Relaxed structures from a DFT study of Co at the Σ7 (111) twist grain boundary in fcc Cu

They can include metastable forms and reference structures, such as a clean host or a free molecule. Learned potentials proposed many of the starting structures, and made any amorphous part.

A periodic cell (CoCu272, net moment 1.9 μB), relaxed in r2SCAN with the first 42 atoms held:
273
Lattice="10.0342 5.7932 0 -10.0342 5.7932 0 0.9193 1.8469 27.0566" pbc="T T T"
Cu -2.649 2.04 0.041
Cu -4.966 2.892 0.038
Cu 1.723 2.892 0.038
Cu -0.711 3.716 0.015
Cu 5.978 3.716 0.015
Cu -7.898 6.226 0.034
Cu -1.209 6.226 0.034
Cu 5.481 6.226 0.034
Cu -5.994 7.833 0.041
Cu 0.696 7.833 0.041
Cu -1.621 8.685 0.038
Cu 2.634 9.509 0.015
Cu -0.296 1.278 0.087
Cu -3.052 4.601 0.088
Cu 3.637 4.601 0.088
Cu -5.489 5.315 0.107
Cu 1.201 5.315 0.107
Cu 7.89 5.315 0.107
Cu -3.64 7.071 0.087
Cu 3.049 7.071 0.087
Cu 0.293 10.394 0.088
Cu 1.228 2.668 24.914
Cu -2.705 5.989 24.91
Cu 3.984 5.988 24.91
Cu -4.551 7.746 24.891
Cu 2.138 7.746 24.891
Cu 8.828 7.746 24.891
Cu -2.117 8.461 24.914
Cu 4.572 8.461 24.914
Cu 0.64 11.782 24.91
Cu 3.565 3.552 24.982
Cu -0.69 4.374 24.962
Cu -5.063 5.232 24.956
Cu 1.626 5.232 24.956
Cu -6.964 6.836 24.963
Cu -0.274 6.836 24.963
Cu 6.415 6.836 24.963
Cu 0.22 9.345 24.982
Cu 6.91 9.345 24.982
Cu -4.034 10.167 24.962
Cu 2.655 10.167 24.962
Cu -1.718 11.024 24.956
Cu 2.634 1.785 2.12
Cu 0.252 2.63 2.112
Cu -2.137 3.433 2.109
Cu 4.553 3.434 2.109
Cu -4.519 4.264 2.135
Cu 2.17 4.264 2.135
Cu -6.938 5.096 2.116
Cu -0.248 5.096 2.116
Cu 6.441 5.096 2.116
Cu -9.314 5.941 2.131
Cu -2.624 5.941 2.131
Cu 4.065 5.941 2.131
Cu -5.02 6.749 2.134
Cu 1.67 6.749 2.133
Cu 8.359 6.748 2.134
Cu -0.71 7.578 2.12
Cu 5.979 7.578 2.12
Cu -3.092 8.424 2.111
Cu 3.597 8.423 2.112
Cu 1.208 9.227 2.109
Cu -1.175 10.057 2.135
Cu 1.202 1.512 4.184
Cu -1.184 2.335 4.182
Cu -3.571 3.159 4.185
Cu 3.118 3.159 4.186
Cu -5.965 3.993 4.183
Cu 0.724 3.993 4.184
Cu -1.668 4.816 4.18
Cu 5.021 4.817 4.181
Cu -4.053 5.646 4.191
Cu 2.636 5.646 4.191
Cu 9.326 5.646 4.191
Cu -6.446 6.471 4.187
Cu 0.243 6.47 4.186
Cu 6.932 6.471 4.185
Cu -2.143 7.306 4.184
Cu 4.547 7.306 4.184
Cu -4.529 8.129 4.182
Cu 2.161 8.129 4.181
Cu -0.227 8.953 4.185
Cu -2.621 9.787 4.184
Cu 1.677 10.61 4.181
Cu -0.231 1.229 6.248
Cu 1.68 2.883 6.248
Cu -0.711 3.712 6.246
Cu -3.1 4.537 6.248
Cu 3.59 4.537 6.249
Cu 7.891 5.367 6.249
Cu -7.878 6.194 6.246
Cu -1.189 6.193 6.244
Cu 5.501 6.194 6.245
Cu -3.576 7.024 6.248
Cu 3.113 7.023 6.248
Cu -5.964 7.848 6.25
Cu 0.725 7.847 6.248
Cu 7.414 7.848 6.249
Cu -1.666 8.677 6.247
Cu 5.024 8.677 6.247
Cu -4.056 9.506 6.247
Cu 2.635 9.506 6.246
Cu 0.246 10.33 6.247
Cu -5.487 5.366 6.25
Cu 1.202 5.366 6.251
Cu 0.241 2.606 8.31
Cu -2.146 3.431 8.314
Cu 4.543 3.431 8.315
Cu -4.533 4.254 8.312
Cu 2.156 4.254 8.312
Cu -6.918 5.09 8.31
Cu -0.23 5.087 8.309
Cu 6.458 5.09 8.31
Cu -2.623 5.913 8.304
Cu 4.067 5.914 8.305
Cu -5.007 6.744 8.315
Cu 1.681 6.744 8.316
Cu 8.371 6.744 8.314
Cu -7.4 7.567 8.312
Cu -0.71 7.565 8.311
Cu 5.98 7.567 8.312
Cu -3.102 8.401 8.312
Cu 3.587 8.4 8.31
Cu 1.199 9.224 8.314
Cu -1.189 10.048 8.311
Cu 0.722 11.705 8.307
Cu 1.191 1.504 10.361
Cu -1.194 2.335 10.387
Cu -3.583 3.138 10.386
Cu 3.107 3.137 10.385
Cu 0.724 3.981 10.376
Cu -1.657 4.811 10.363
Cu 5.032 4.812 10.363
Cu -4.052 5.618 10.366
Cu 2.638 5.617 10.366
Cu -6.426 6.465 10.38
Cu 0.263 6.462 10.38
Cu 6.952 6.466 10.38
Cu -2.157 7.295 10.361
Cu 4.536 7.296 10.361
Cu -4.539 8.127 10.387
Cu 2.153 8.124 10.387
Co -0.238 8.932 10.389
Cu -2.623 9.778 10.377
Cu 4.069 9.775 10.376
Cu 1.69 10.605 10.365
Cu -0.706 11.415 10.367
Cu -3.035 4.491 12.414
Cu 3.654 4.491 12.413
Cu -7.87 6.248 12.391
Cu -1.182 6.247 12.388
Cu 5.508 6.245 12.389
Cu -3.622 6.957 12.408
Cu 3.071 6.957 12.408
Cu 9.758 6.962 12.408
Cu 0.313 10.29 12.418
Cu 1.632 2.877 12.458
Cu -0.685 3.727 12.456
Cu -5.467 5.334 12.464
Cu 1.224 5.335 12.466
Cu 7.916 5.334 12.463
Cu -5.965 7.847 12.481
Cu 0.725 7.847 12.484
Cu 7.412 7.846 12.481
Cu -1.713 8.67 12.46
Cu 4.977 8.67 12.458
Cu -4.03 9.52 12.457
Cu 2.659 9.518 12.455
Cu 0.265 1.636 14.648
Cu 2.629 2.389 14.6
Cu -1.746 3.249 14.59
Cu 0.689 4.071 14.572
Cu -3.664 4.954 14.637
Cu 3.026 4.954 14.637
Cu -5.509 6.577 14.592
Cu 1.182 6.577 14.594
Cu 7.871 6.578 14.591
Cu -3.079 7.432 14.647
Cu 3.61 7.432 14.647
Cu -0.716 8.18 14.603
Cu 5.973 8.182 14.6
Cu -5.09 9.042 14.59
Cu 1.6 9.042 14.591
Cu -2.656 9.865 14.573
Cu 4.033 9.865 14.571
Cu -0.321 10.747 14.642
Cu -1.235 5.67 14.663
Cu 5.455 5.671 14.664
Cu 2.108 11.463 14.664
Cu -0.272 2.993 16.669
Cu 2.118 3.797 16.666
Cu -2.191 4.625 16.693
Cu 4.499 4.625 16.692
Cu -6.462 5.459 16.673
Cu 0.227 5.458 16.674
Cu 6.917 5.459 16.674
Cu -4.085 6.302 16.686
Cu 2.606 6.301 16.688
Cu 9.294 6.303 16.688
Cu -8.379 7.112 16.693
Cu -1.69 7.111 16.693
Cu 5 7.112 16.692
Cu -5.997 7.941 16.678
Cu 0.693 7.941 16.679
Cu 7.381 7.941 16.678
Cu -3.618 8.787 16.671
Cu 3.073 8.787 16.67
Cu -1.227 9.589 16.668
Cu 5.462 9.59 16.666
Cu 1.154 10.419 16.694
Cu 1.168 2.708 18.741
Cu -3.134 3.53 18.747
Cu 3.555 3.53 18.746
Cu -0.74 4.363 18.744
Cu 5.949 4.364 18.744
Cu -5.037 5.189 18.741
Cu 1.653 5.189 18.742
Cu -6.95 6.842 18.747
Cu -0.26 6.842 18.747
Cu 6.429 6.842 18.746
Cu -4.563 7.676 18.743
Cu 2.127 7.676 18.743
Cu 8.816 7.677 18.743
Cu -2.177 8.501 18.741
Cu 4.513 8.501 18.74
Cu 0.211 9.323 18.748
Cu 2.605 10.157 18.744
Cu -1.692 10.982 18.742
Cu -2.652 6.016 18.75
Cu 4.038 6.016 18.751
Cu 0.693 11.81 18.75
Cu -1.698 3.259 20.811
Cu 0.697 4.093 20.807
Cu -3.606 4.915 20.814
Cu 3.084 4.915 20.814
Cu -1.219 5.739 20.811
Cu 5.471 5.739 20.812
Cu -5.522 6.574 20.808
Cu 1.168 6.574 20.808
Cu 7.857 6.574 20.808
Cu -3.131 7.399 20.805
Cu 3.559 7.399 20.804
Cu 10.249 7.399 20.804
Cu -7.435 8.227 20.813
Cu -0.745 8.227 20.813
Cu 5.944 8.227 20.813
Cu -5.043 9.052 20.811
Cu 1.647 9.052 20.811
Cu -2.648 9.886 20.808
Cu 4.041 9.885 20.807
Cu -0.261 10.708 20.815
Cu 2.126 11.532 20.812
Cu -0.247 2.997 22.861
Cu 2.134 3.826 22.888
Cu -2.165 4.63 22.886
Cu 4.524 4.63 22.885
Cu 0.216 5.475 22.876
Cu 6.906 5.475 22.876
Cu -4.092 6.304 22.863
Cu 2.597 6.304 22.863
Cu -8.387 7.113 22.867
Cu -1.697 7.113 22.867
Cu 4.992 7.113 22.868
Cu -6.01 7.957 22.881
Cu 0.679 7.957 22.881
Cu 7.369 7.957 22.881
Cu -3.592 8.79 22.861
Cu 3.097 8.79 22.861
Cu -1.21 9.62 22.888
Cu 5.479 9.619 22.888
Cu 1.18 10.423 22.886
Cu 3.561 11.268 22.876
Cu -0.748 12.098 22.863

A slab (CoCu272, net moment 1.9 μB), relaxed in r2SCAN with the first 42 atoms held:
273
Lattice="10.0342 5.7932 0 -10.0342 5.7932 0 0 0 37.83" pbc="T T F"
Cu -1.196 1.985 16.758
Cu 1.238 2.7 16.771
Cu -3.12 3.577 16.845
Cu 3.57 3.576 16.845
Cu -7.377 4.401 16.824
Cu -0.688 4.401 16.824
Cu 6.002 4.401 16.824
Cu -5.055 5.263 16.818
Cu 1.634 5.263 16.818
Cu 8.324 5.262 16.818
Cu -9.389 6.02 16.764
Cu -2.7 6.02 16.764
Cu 3.989 6.02 16.764
Cu -6.956 6.858 16.823
Cu -0.267 6.858 16.823
Cu 6.422 6.858 16.823
Cu -4.541 7.778 16.758
Cu 2.148 7.778 16.758
Cu -2.107 8.493 16.771
Cu 4.583 8.493 16.771
Cu 0.225 9.37 16.845
Cu -6.488 5.548 18.933
Cu 0.201 5.548 18.933
Cu 6.891 5.547 18.933
Cu -1.233 1.346 19.019
Cu -3.642 2.269 18.954
Cu 3.047 2.269 18.954
Cu 0.613 3.101 19.006
Cu -1.733 3.868 18.957
Cu 4.956 3.868 18.957
Cu -4.057 4.72 18.957
Cu 2.633 4.72 18.957
Cu -8.827 6.426 19.011
Cu -2.138 6.426 19.011
Cu 4.552 6.426 19.011
Cu -4.577 7.139 19.019
Cu 2.112 7.139 19.019
Cu -0.297 8.062 18.954
Cu -2.732 8.894 19.006
Cu 3.957 8.894 19.006
Cu 1.612 9.661 18.957
Cu -0.712 10.513 18.957
Cu 0.219 1.643 6.506
Cu -4.083 2.468 6.51
Cu 2.606 2.468 6.508
Cu -1.695 3.296 6.51
Cu 4.992 3.295 6.507
Cu -5.994 4.124 6.511
Cu 0.695 4.124 6.508
Cu -3.605 4.95 6.51
Cu 3.085 4.95 6.508
Cu -7.904 5.781 6.508
Cu -1.215 5.775 6.508
Cu 5.471 5.778 6.508
Cu -5.517 6.605 6.51
Cu 1.175 6.603 6.507
Cu 7.862 6.608 6.512
Cu -3.129 7.432 6.511
Cu 3.563 7.434 6.509
Cu -0.737 8.257 6.503
Cu 1.653 9.088 6.512
Cu -2.654 9.917 6.504
Cu -0.257 10.748 6.503
Cu -1.694 7.153 8.55
Co -1.216 9.639 8.536
Cu -0.739 0.539 8.55
Cu 1.65 1.364 8.552
Cu -2.652 2.192 8.555
Cu -0.261 3.019 8.552
Cu -4.561 3.845 8.554
Cu 2.128 3.846 8.553
Cu -2.172 4.672 8.553
Cu 4.516 4.671 8.553
Cu -6.473 5.501 8.554
Cu 0.218 5.5 8.553
Cu 6.903 5.501 8.552
Cu -4.085 6.326 8.553
Cu 2.607 6.327 8.552
Cu 4.994 7.156 8.552
Cu -5.997 7.983 8.553
Cu 0.697 7.982 8.551
Cu -3.609 8.809 8.55
Cu 3.086 8.811 8.553
Cu 1.175 10.467 8.551
Cu -1.216 1.913 10.609
Cu 1.174 2.74 10.608
Cu -3.126 3.568 10.613
Cu 3.563 3.568 10.612
Cu -7.425 4.394 10.611
Cu -0.736 4.395 10.611
Cu 5.954 4.393 10.608
Cu -5.037 5.224 10.611
Cu 1.653 5.224 10.61
Cu 8.342 5.224 10.609
Cu -9.339 6.048 10.606
Cu -2.649 6.049 10.609
Cu 4.042 6.049 10.608
Cu -6.951 6.878 10.611
Cu -0.262 6.88 10.608
Cu 6.428 6.879 10.611
Cu -4.562 7.705 10.609
Cu 2.13 7.705 10.608
Cu -2.171 8.534 10.607
Cu 4.519 8.534 10.61
Cu 0.218 9.361 10.611
Cu 0.221 1.641 12.666
Cu -4.082 2.471 12.677
Cu 2.607 2.471 12.677
Cu -1.69 3.293 12.676
Cu 4.999 3.293 12.675
Cu -5.986 4.127 12.673
Cu 0.704 4.127 12.672
Cu -3.599 4.952 12.677
Cu 3.091 4.951 12.676
Cu -7.903 5.774 12.672
Cu -1.212 5.775 12.672
Cu 5.477 5.774 12.672
Cu -5.517 6.609 12.673
Cu 1.172 6.61 12.672
Cu 7.862 6.61 12.673
Cu -3.124 7.434 12.667
Cu 3.566 7.434 12.667
Cu -0.737 8.263 12.677
Cu 1.654 9.086 12.676
Cu -2.642 9.92 12.673
Cu -0.254 10.746 12.676
Cu -0.741 0.544 14.724
Cu 1.656 1.352 14.726
Cu -2.657 2.195 14.746
Cu -0.239 3.027 14.724
Cu -4.546 3.859 14.748
Cu 2.144 3.859 14.748
Cu -2.158 4.661 14.745
Cu 4.532 4.66 14.746
Cu -6.467 5.505 14.738
Cu 0.223 5.505 14.738
Cu 6.913 5.505 14.738
Cu -4.087 6.338 14.724
Cu 2.603 6.337 14.723
Cu -1.688 7.145 14.726
Cu 5.001 7.145 14.726
Cu -6.002 7.988 14.745
Cu 0.688 7.988 14.746
Cu -3.584 8.82 14.724
Cu 3.106 8.82 14.725
Cu -1.201 9.652 14.748
Cu 1.187 10.454 14.746
Cu -3.145 3.612 21.041
Cu 3.544 3.612 21.041
Cu -5.528 4.454 21.031
Cu 1.161 4.454 21.031
Cu -7.916 5.258 21.03
Cu -1.227 5.258 21.03
Cu 5.463 5.258 21.03
Cu -6.029 6.921 21.034
Cu 0.661 6.921 21.034
Cu 7.35 6.921 21.034
Cu 0.2 9.405 21.041
Cu -2.183 10.247 21.032
Cu -0.266 0.297 21.055
Cu 1.63 1.973 21.053
Cu -0.767 2.779 21.053
Cu -3.611 6.09 21.055
Cu 3.078 6.09 21.055
Cu -1.714 7.766 21.053
Cu 4.975 7.766 21.053
Cu -4.111 8.572 21.053
Cu 2.578 8.572 21.053
Cu 0.196 1.679 23.114
Cu -2.196 2.503 23.108
Cu -4.581 3.338 23.108
Cu 2.108 3.339 23.108
Cu -6.968 4.161 23.104
Cu -0.278 4.161 23.104
Cu 6.411 4.161 23.104
Cu -2.666 4.986 23.108
Cu 4.024 4.986 23.108
Cu -5.06 5.819 23.105
Cu 1.63 5.819 23.105
Cu 8.319 5.819 23.105
Cu -7.451 6.642 23.104
Cu -0.762 6.642 23.105
Cu 5.928 6.642 23.105
Cu -3.148 7.472 23.114
Cu 3.541 7.472 23.114
Cu -5.541 8.296 23.108
Cu 1.149 8.296 23.108
Cu -1.237 9.132 23.108
Cu 0.679 10.779 23.108
Cu -1.239 1.4 25.175
Cu -3.629 2.227 25.173
Cu 3.061 2.227 25.173
Cu 0.674 3.056 25.175
Cu -1.715 3.881 25.173
Cu 4.974 3.881 25.173
Cu -4.104 4.711 25.173
Cu 2.585 4.711 25.173
Cu -6.494 5.538 25.172
Cu 0.195 5.538 25.171
Cu 6.885 5.538 25.171
Cu -8.883 6.365 25.175
Cu -2.194 6.365 25.175
Cu 4.496 6.365 25.175
Cu -4.584 7.193 25.175
Cu 2.106 7.193 25.175
Cu -0.284 8.02 25.173
Cu -2.671 8.849 25.175
Cu 4.018 8.849 25.175
Cu 1.63 9.675 25.173
Cu -0.76 10.505 25.173
Cu -0.287 0.294 27.24
Cu 1.625 1.949 27.24
Cu -0.764 2.776 27.24
Cu -3.153 3.604 27.238
Cu 3.536 3.604 27.238
Cu -5.542 4.432 27.239
Cu 1.147 4.432 27.239
Cu -7.931 5.259 27.239
Cu -1.242 5.259 27.239
Cu 5.448 5.259 27.239
Cu -3.631 6.087 27.24
Cu 3.058 6.087 27.24
Cu -6.021 6.914 27.239
Cu 0.669 6.914 27.239
Cu 7.358 6.915 27.239
Cu -1.72 7.742 27.24
Cu 4.969 7.742 27.24
Cu -4.109 8.57 27.24
Cu 2.581 8.57 27.24
Cu 0.191 9.397 27.238
Cu -2.198 10.226 27.239
Cu 0.193 1.668 29.299
Cu -2.196 2.495 29.298
Cu -4.585 3.323 29.298
Cu 2.104 3.323 29.298
Cu -6.974 4.151 29.298
Cu -0.285 4.151 29.298
Cu 6.405 4.151 29.298
Cu -2.674 4.978 29.298
Cu 4.016 4.978 29.298
Cu -5.063 5.806 29.298
Cu 1.626 5.806 29.298
Cu 8.316 5.806 29.298
Cu -7.452 6.633 29.298
Cu -0.763 6.633 29.298
Cu 5.927 6.633 29.298
Cu -3.152 7.461 29.299
Cu 3.538 7.461 29.299
Cu -5.541 8.289 29.298
Cu 1.149 8.289 29.298
Cu -1.24 9.116 29.298
Cu 0.671 10.771 29.298
Cu -1.239 1.391 31.341
Cu -3.628 2.218 31.34
Cu 3.062 2.218 31.34
Cu 0.673 3.046 31.341
Cu -1.716 3.873 31.34
Cu 4.973 3.873 31.34
Cu -4.105 4.701 31.34
Cu 2.584 4.701 31.34
Cu -6.495 5.529 31.341
Cu 0.195 5.529 31.341
Cu 6.884 5.529 31.341
Cu -8.883 6.356 31.341
Cu -2.194 6.356 31.341
Cu 4.495 6.356 31.341
Cu -4.583 7.184 31.341
Cu 2.106 7.184 31.34
Cu -0.283 8.012 31.34
Cu -2.672 8.839 31.341
Cu 4.018 8.839 31.34
Cu 1.628 9.667 31.34
Cu -0.761 10.494 31.34

A slab (CoCu272, net moment 1.9 μB), relaxed in r2SCAN with the first 42 atoms held:
273
Lattice="10.0342 5.7932 0 -10.0342 5.7932 0 0 0 37.83" pbc="T T F"
Cu -1.196 1.985 16.758
Cu 1.238 2.7 16.771
Cu -3.12 3.577 16.845
Cu 3.57 3.576 16.845
Cu -7.377 4.401 16.824
Cu -0.688 4.401 16.824
Cu 6.002 4.401 16.824
Cu -5.055 5.263 16.818
Cu 1.634 5.263 16.818
Cu 8.324 5.262 16.818
Cu -9.389 6.02 16.764
Cu -2.7 6.02 16.764
Cu 3.989 6.02 16.764
Cu -6.956 6.858 16.823
Cu -0.267 6.858 16.823
Cu 6.422 6.858 16.823
Cu -4.541 7.778 16.758
Cu 2.148 7.778 16.758
Cu -2.107 8.493 16.771
Cu 4.583 8.493 16.771
Cu 0.225 9.37 16.845
Cu -6.488 5.548 18.933
Cu 0.201 5.548 18.933
Cu 6.891 5.547 18.933
Cu -1.233 1.346 19.019
Cu -3.642 2.269 18.954
Cu 3.047 2.269 18.954
Cu 0.613 3.101 19.006
Cu -1.733 3.868 18.957
Cu 4.956 3.868 18.957
Cu -4.057 4.72 18.957
Cu 2.633 4.72 18.957
Cu -8.827 6.426 19.011
Cu -2.138 6.426 19.011
Cu 4.552 6.426 19.011
Cu -4.577 7.139 19.019
Cu 2.112 7.139 19.019
Cu -0.297 8.062 18.954
Cu -2.732 8.894 19.006
Cu 3.957 8.894 19.006
Cu 1.612 9.661 18.957
Cu -0.712 10.513 18.957
Cu 0.217 1.64 6.509
Cu -4.084 2.468 6.51
Cu 2.606 2.468 6.51
Cu -1.695 3.295 6.51
Cu 4.995 3.295 6.51
Cu -5.995 4.123 6.511
Cu 0.695 4.123 6.511
Cu -3.606 4.95 6.51
Cu 3.084 4.95 6.51
Cu -7.906 5.778 6.511
Cu -1.216 5.778 6.511
Cu 5.473 5.778 6.511
Cu -5.517 6.605 6.511
Cu 1.172 6.605 6.511
Cu 7.862 6.606 6.511
Cu -3.128 7.433 6.509
Cu 3.562 7.433 6.509
Cu -0.739 8.261 6.511
Cu 1.65 9.088 6.51
Cu -2.65 9.916 6.511
Cu -0.261 10.743 6.51
Cu -0.739 0.534 8.552
Cu 1.65 1.362 8.552
Cu -2.651 2.19 8.553
Cu -0.261 3.017 8.552
Cu -4.561 3.845 8.553
Cu 2.128 3.845 8.553
Cu -2.172 4.672 8.554
Cu 4.517 4.672 8.553
Cu -6.473 5.5 8.554
Cu 0.217 5.5 8.554
Cu 6.906 5.5 8.554
Cu -4.084 6.328 8.552
Cu 2.606 6.328 8.552
Cu -1.695 7.155 8.552
Cu 4.995 7.155 8.552
Cu -5.996 7.983 8.554
Cu 0.694 7.983 8.553
Cu -3.606 8.81 8.552
Cu 3.083 8.81 8.552
Cu -1.216 9.639 8.554
Cu 1.172 10.465 8.554
Cu -1.216 1.912 10.608
Cu 1.174 2.74 10.608
Cu -3.126 3.567 10.612
Cu 3.563 3.567 10.612
Cu -7.426 4.394 10.611
Cu -0.737 4.394 10.611
Cu 5.953 4.394 10.611
Cu -5.037 5.224 10.61
Cu 1.653 5.224 10.61
Cu 8.342 5.224 10.61
Cu -9.338 6.049 10.608
Cu -2.648 6.049 10.608
Cu 4.041 6.049 10.608
Cu -6.95 6.878 10.611
Cu -0.261 6.878 10.611
Cu 6.429 6.878 10.611
Cu -4.56 7.705 10.608
Cu 2.129 7.705 10.608
Cu -2.17 8.534 10.608
Cu 4.519 8.534 10.608
Cu 0.218 9.36 10.612
Cu 0.221 1.641 12.666
Cu -4.082 2.471 12.677
Cu 2.608 2.471 12.676
Cu -1.69 3.293 12.676
Cu 4.999 3.293 12.676
Cu -5.986 4.127 12.673
Cu 0.704 4.127 12.673
Cu -3.599 4.952 12.676
Cu 3.091 4.952 12.676
Cu -7.902 5.774 12.673
Cu -1.212 5.774 12.673
Cu 5.477 5.774 12.673
Cu -5.517 6.609 12.672
Cu 1.173 6.609 12.672
Cu 7.862 6.609 12.672
Cu -3.123 7.434 12.666
Cu 3.566 7.434 12.666
Cu -0.737 8.264 12.677
Cu 1.654 9.086 12.675
Cu -2.641 9.92 12.672
Cu -0.254 10.745 12.676
Cu -0.741 0.544 14.724
Cu 1.656 1.352 14.726
Cu -2.657 2.195 14.746
Cu -0.239 3.027 14.724
Cu -4.546 3.859 14.748
Cu 2.144 3.859 14.748
Cu -2.158 4.661 14.745
Cu 4.532 4.661 14.746
Cu -6.466 5.505 14.738
Cu 0.223 5.505 14.738
Cu 6.913 5.505 14.738
Cu -4.086 6.337 14.723
Cu 2.603 6.337 14.724
Cu -1.688 7.145 14.726
Cu 5.001 7.145 14.726
Cu -6.002 7.988 14.746
Cu 0.688 7.988 14.746
Cu -3.584 8.82 14.724
Cu 3.105 8.82 14.724
Cu -1.201 9.652 14.748
Cu 1.187 10.454 14.746
Cu -3.145 3.612 21.041
Cu 3.544 3.612 21.04
Cu -5.528 4.454 21.031
Cu 1.161 4.454 21.031
Cu -7.916 5.258 21.031
Cu -1.226 5.258 21.031
Cu 5.463 5.258 21.03
Cu -6.028 6.921 21.034
Cu 0.661 6.921 21.034
Cu 7.35 6.922 21.034
Cu 0.2 9.405 21.04
Cu -2.183 10.248 21.031
Cu -0.266 0.297 21.055
Cu 1.63 1.973 21.053
Cu -0.767 2.779 21.053
Cu -3.611 6.09 21.055
Cu 3.078 6.09 21.055
Cu -1.714 7.767 21.053
Cu 4.975 7.766 21.053
Cu -4.111 8.573 21.053
Cu 2.578 8.572 21.053
Cu 0.197 1.679 23.114
Cu -2.196 2.503 23.109
Cu -4.581 3.338 23.108
Cu 2.108 3.339 23.107
Cu -6.967 4.16 23.104
Cu -0.278 4.161 23.104
Cu 6.411 4.161 23.104
Cu -2.665 4.986 23.108
Cu 4.024 4.986 23.107
Cu -5.059 5.819 23.105
Cu 1.63 5.819 23.105
Cu 8.319 5.819 23.105
Cu -7.451 6.642 23.104
Cu -0.762 6.643 23.104
Cu 5.928 6.643 23.105
Cu -3.148 7.472 23.114
Cu 3.541 7.472 23.114
Cu -5.541 8.297 23.107
Cu 1.149 8.297 23.107
Cu -1.235 9.132 23.107
Cu 0.679 10.78 23.108
Cu -1.238 1.4 25.176
Cu -3.628 2.227 25.174
Cu 3.061 2.227 25.172
Cu 0.674 3.056 25.175
Cu -1.714 3.881 25.175
Cu 4.975 3.881 25.172
Cu -4.104 4.711 25.174
Cu 2.586 4.712 25.173
Cu -6.494 5.538 25.171
Cu 0.194 5.538 25.17
Cu 6.885 5.538 25.172
Cu -8.883 6.365 25.175
Cu -2.194 6.365 25.175
Cu 4.496 6.365 25.175
Cu -4.583 7.193 25.174
Cu 2.106 7.193 25.175
Cu -0.283 8.021 25.173
Cu -2.669 8.85 25.172
Cu 4.019 8.849 25.176
Cu 1.63 9.675 25.172
Cu -0.758 10.505 25.174
Cu -0.285 0.295 27.243
Cu 1.625 1.95 27.24
Cu -0.762 2.776 27.243
Cu -3.152 3.604 27.24
Cu 3.537 3.604 27.238
Cu -5.543 4.432 27.24
Cu 1.145 4.435 27.236
Cu -7.931 5.259 27.238
Cu -1.243 5.259 27.24
Cu 5.448 5.259 27.239
Cu -3.632 6.088 27.242
Cu 3.058 6.087 27.24
Cu -6.019 6.914 27.237
Cu 0.668 6.915 27.238
Cu 7.359 6.915 27.24
Cu -1.719 7.743 27.239
Cu 4.97 7.742 27.241
Cu -4.103 8.571 27.234
Cu 2.581 8.569 27.24
Cu 0.191 9.398 27.239
Cu -2.196 10.227 27.238
Cu 0.198 1.667 29.306
Cu -2.193 2.494 29.299
Cu -4.585 3.321 29.298
Cu 2.101 3.33 29.293
Cu -6.975 4.149 29.299
Cu -0.286 4.151 29.299
Cu 6.407 4.152 29.297
Cu -2.676 4.978 29.3
Cu 4.014 4.978 29.298
Cu -5.066 5.804 29.303
Cu 1.624 5.809 29.298
Cu 8.317 5.807 29.299
Cu -7.449 6.634 29.296
Cu -0.763 6.633 29.299
Cu 5.927 6.631 29.299
Cu -3.15 7.459 29.299
Cu 3.537 7.46 29.299
Cu -5.528 8.291 29.288
Cu 1.147 8.288 29.298
Cu -1.242 9.116 29.299
Cu 0.672 10.77 29.299
Cu -1.231 1.392 31.343
Cu -3.623 2.218 31.341
Co 3.059 2.218 31.307
Cu 0.678 3.051 31.349
Cu -1.717 3.875 31.34
Cu 4.97 3.882 31.342
Cu -4.108 4.698 31.342
Cu 2.585 4.719 31.346
Cu 0.196 5.53 31.343
Cu 6.888 5.532 31.34
Cu -8.884 6.343 31.349
Cu -2.195 6.354 31.341
Cu 4.498 6.36 31.342
Cu -4.592 7.179 31.345
Cu 2.103 7.192 31.342
Cu -0.289 8.011 31.341
Cu -2.684 8.836 31.342
Cu 4.02 8.831 31.341
Cu 1.624 9.66 31.342
Cu -0.766 10.488 31.34
Cu -6.498 5.509 31.351
